Relaxed structures from a DFT study of interstitial H at the double Shockley stacking fault (6,2) on (0001) in SiC (P63mc); 4H polytype

They can include metastable forms, forms that only their symmetry keeps from distorting, and reference structures, such as a clean host or a free molecule. Many lattices were held, and may come from another functional. Learned potentials proposed many of the starting structures, and made any amorphous part.

A periodic cell with the fault and a point defect at one site (144 C, 1 H and 144 Si atoms, charge +1), relaxed in r2SCAN:
289
Lattice="9.2277 -5.3276 0 0 10.6552 0 -1.538 0.8879 30.1994" pbc="T T T"
Si 7.672 -2.663 0.01
Si 3.086 -0.017 0.029
Si 6.165 -0.012 0.012
Si 1.426 2.669 0.045
Si 7.716 2.666 0.01
Si -0.001 5.333 0.009
Si 3.077 5.332 0.018
Si 6.161 5.335 0.011
Si 9.223 5.321 0.011
Si 1.549 7.995 0.008
Si 4.61 7.992 0.008
Si 4.753 2.674 0.065
C 4.616 -2.662 1.89
C 7.69 -2.664 1.892
C 0.002 -0.001 1.892
C 3.081 0.014 1.891
C 6.157 -0.002 1.893
C 1.535 2.66 1.899
C 4.625 2.659 1.906
C 7.697 2.663 1.893
C 0.004 5.328 1.892
C 3.079 5.327 1.894
C 6.155 5.328 1.893
C 1.543 7.994 1.89
Si 7.693 -4.439 2.533
Si 3.08 -1.778 2.531
Si 6.154 -1.778 2.533
Si 1.534 0.884 2.539
Si 4.626 0.88 2.542
Si 7.695 0.888 2.533
Si -0.008 3.557 2.539
Si 3.077 3.556 2.531
Si 6.17 3.558 2.543
Si 1.541 6.218 2.532
Si 4.618 6.217 2.532
Si 0.006 8.879 2.533
C 7.694 -4.441 4.418
C 3.08 -1.774 4.415
C 6.156 -1.777 4.418
C 1.541 0.886 4.419
C 4.619 0.886 4.421
C 7.694 0.887 4.418
C 3.08 3.549 4.413
C 0.003 3.551 4.42
C 6.157 3.551 4.422
C 1.542 6.215 4.417
C 4.618 6.215 4.417
C 0.004 8.878 4.418
Si 4.618 -2.664 5.049
Si 1.541 2.663 5.05
Si 3.08 5.327 5.048
Si 1.542 7.991 5.049
Si 7.692 -2.665 5.051
Si 0.002 -0.002 5.051
Si 3.079 -0.001 5.052
Si 6.157 -0.002 5.052
Si 4.618 2.663 5.051
Si 7.695 2.662 5.052
Si 0.004 5.328 5.05
Si 6.155 5.329 5.051
C 4.616 -2.665 6.928
C 7.692 -2.665 6.929
C 0.002 -0.001 6.929
C 3.079 -0.001 6.929
C 6.155 -0.002 6.929
C 1.541 2.663 6.928
C 4.616 2.663 6.928
C 7.693 2.663 6.929
C 0.003 5.327 6.929
C 3.079 5.326 6.927
C 6.154 5.327 6.929
C 1.541 7.99 6.928
Si 6.154 -3.553 7.565
Si 1.54 -0.889 7.566
Si 4.616 -0.889 7.566
Si 7.693 -0.889 7.566
Si 0.002 1.774 7.565
Si 3.078 1.775 7.566
Si 6.155 1.774 7.566
Si 1.541 4.438 7.565
Si 4.616 4.439 7.565
Si 7.692 4.438 7.566
Si 0.003 7.102 7.565
Si 3.079 7.102 7.564
C 6.154 -3.553 9.452
C 1.54 -0.89 9.452
C 4.616 -0.89 9.452
C 7.692 -0.889 9.453
C 0.002 1.774 9.452
C 3.078 1.774 9.452
C 6.154 1.774 9.452
C 1.54 4.438 9.452
C 4.616 4.438 9.452
C 7.692 4.438 9.453
C 0.002 7.102 9.452
C 3.078 7.102 9.452
Si 4.616 -2.665 10.081
Si 7.692 -2.665 10.081
Si 0.002 -0.002 10.081
Si 3.078 -0.002 10.081
Si 6.154 -0.002 10.081
Si 1.54 2.662 10.081
Si 4.616 2.662 10.081
Si 7.692 2.662 10.081
Si 0.002 5.326 10.081
Si 3.078 5.326 10.081
Si 6.154 5.326 10.081
Si 1.54 7.99 10.081
C 7.691 -2.666 11.964
C 3.077 -0.002 11.964
C 6.153 -0.002 11.964
C 1.539 2.662 11.964
C 4.615 2.662 11.964
C 7.691 2.662 11.964
C 0.001 5.326 11.964
C 3.077 5.326 11.964
C 6.153 5.326 11.964
C 1.539 7.99 11.964
C 4.615 7.99 11.964
C 0.001 10.653 11.964
Si 6.153 -1.778 12.592
Si 1.539 0.886 12.592
Si 4.615 0.886 12.592
Si 7.69 0.886 12.592
Si 0.001 3.55 12.592
Si 3.077 3.55 12.592
Si 6.152 3.55 12.592
Si 1.539 6.214 12.592
Si 4.615 6.214 12.592
Si 7.691 6.214 12.592
Si 0.001 8.878 12.592
Si 3.077 8.877 12.592
C 6.152 -1.778 14.478
C 1.538 0.886 14.478
C 4.614 0.886 14.478
C 7.69 0.886 14.478
C 0 3.549 14.478
C 3.076 3.549 14.478
C 6.152 3.55 14.478
C 1.538 6.213 14.478
C 4.614 6.213 14.478
C 7.69 6.213 14.478
C 0 8.877 14.478
C 3.076 8.877 14.478
Si 4.614 -0.89 15.103
Si 7.69 -0.89 15.103
Si 0 1.774 15.103
Si 3.076 1.774 15.103
Si 6.152 1.774 15.103
Si 1.538 4.437 15.103
Si 4.614 4.438 15.103
Si 7.69 4.438 15.103
Si 0 7.101 15.103
Si 3.076 7.101 15.103
Si 6.152 7.101 15.103
Si 1.538 9.765 15.103
C 4.614 -0.89 16.991
C 7.689 -0.89 16.991
C 0 1.773 16.991
C 3.076 1.773 16.991
C 6.151 1.773 16.991
C 1.538 4.437 16.991
C 4.613 4.437 16.991
C 7.689 4.437 16.991
C -0.001 7.101 16.991
C 3.075 7.101 16.991
C 6.152 7.101 16.991
C 1.537 9.765 16.991
Si 7.689 -2.666 17.614
Si 3.075 -0.003 17.614
Si 6.151 -0.003 17.615
Si 1.537 2.661 17.614
Si 4.613 2.661 17.614
Si 7.689 2.661 17.614
Si 0 5.325 17.615
Si 3.075 5.325 17.614
Si 6.151 5.325 17.614
Si 1.537 7.989 17.614
Si 4.613 7.989 17.614
Si -0.001 10.653 17.614
C 7.688 -2.667 19.504
C 3.075 -0.003 19.504
C 6.151 -0.003 19.504
C 1.537 2.661 19.504
C 4.613 2.661 19.504
C 7.688 2.661 19.504
C -0.001 5.325 19.505
C 3.074 5.325 19.505
C 6.15 5.325 19.504
C 1.536 7.988 19.504
C 4.613 7.988 19.504
C -0.002 10.652 19.504
Si 6.15 -1.779 20.125
Si 1.536 0.885 20.125
Si 4.613 0.885 20.125
Si 7.688 0.885 20.125
Si -0.002 3.549 20.125
Si 3.074 3.549 20.125
Si 6.15 3.549 20.125
Si 1.536 6.213 20.126
Si 4.612 6.213 20.125
Si 7.688 6.213 20.125
Si -0.002 8.876 20.125
Si 3.075 8.876 20.125
C 6.149 -1.779 22.017
C 1.536 0.884 22.016
C 4.612 0.885 22.016
C 7.688 0.886 22.017
C -0.002 3.549 22.017
C 3.074 3.549 22.017
C 6.15 3.549 22.017
C 1.536 6.213 22.017
C 4.612 6.213 22.017
C 7.687 6.212 22.016
C -0.003 8.875 22.016
C 3.074 8.875 22.016
Si 4.612 -0.891 22.641
Si 7.687 -0.89 22.64
Si -0.003 1.772 22.638
Si 3.075 1.772 22.639
Si 6.15 1.773 22.641
Si 1.536 4.437 22.64
Si 4.613 4.437 22.64
Si 7.688 4.436 22.641
Si -0.002 7.1 22.642
Si 3.074 7.1 22.642
Si 6.15 7.1 22.641
Si 1.536 9.762 22.638
C 4.612 -0.892 24.54
C 7.686 -0.891 24.538
C -0.002 1.771 24.537
C 3.075 1.771 24.537
C 6.151 1.772 24.54
C 1.536 4.435 24.54
C 4.614 4.436 24.54
C 7.689 4.435 24.54
C -0.001 7.099 24.543
C 3.075 7.098 24.542
C 6.151 7.099 24.541
C 1.537 9.759 24.536
Si 1.537 0.877 25.141
Si -0.006 3.548 25.146
Si 3.078 3.547 25.149
Si 6.149 -1.78 25.156
Si 4.614 0.883 25.156
Si 7.688 0.884 25.158
Si 6.152 3.548 25.157
Si 1.537 6.211 25.159
Si 4.614 6.212 25.158
Si 7.688 6.21 25.156
Si -0.001 8.875 25.158
Si 3.075 8.874 25.157
C 1.538 0.868 27.037
C -0.006 3.544 27.044
C 3.076 3.541 27.049
C 6.149 -1.78 27.05
C 4.615 0.882 27.051
C 7.689 0.883 27.053
C 6.153 3.547 27.051
C 1.539 6.208 27.058
C 4.615 6.21 27.053
C 7.69 6.209 27.051
C 0.001 8.875 27.053
C 3.075 8.875 27.052
Si 1.531 2.635 27.597
Si 7.681 -2.672 27.672
Si 3.079 -0.006 27.674
Si 6.152 -0.006 27.679
Si 4.62 2.656 27.67
Si 7.692 2.66 27.678
Si -0.004 5.323 27.675
Si 3.082 5.322 27.674
Si 6.153 5.322 27.68
Si 1.538 7.987 27.68
Si 4.612 7.988 27.679
Si -0.002 10.649 27.674
H 1.624 3.802 29.435
C 1.521 2.699 29.532
C 7.66 -2.677 29.572
C 0.013 0.022 29.576
C 3.074 0.017 29.575
C 6.156 -0.004 29.577
C 4.647 2.647 29.573
C 7.704 2.667 29.576
C -0.002 5.314 29.582
C 3.084 5.312 29.585
C 6.154 5.324 29.577
C 1.541 7.988 29.577
C 4.605 7.994 29.576
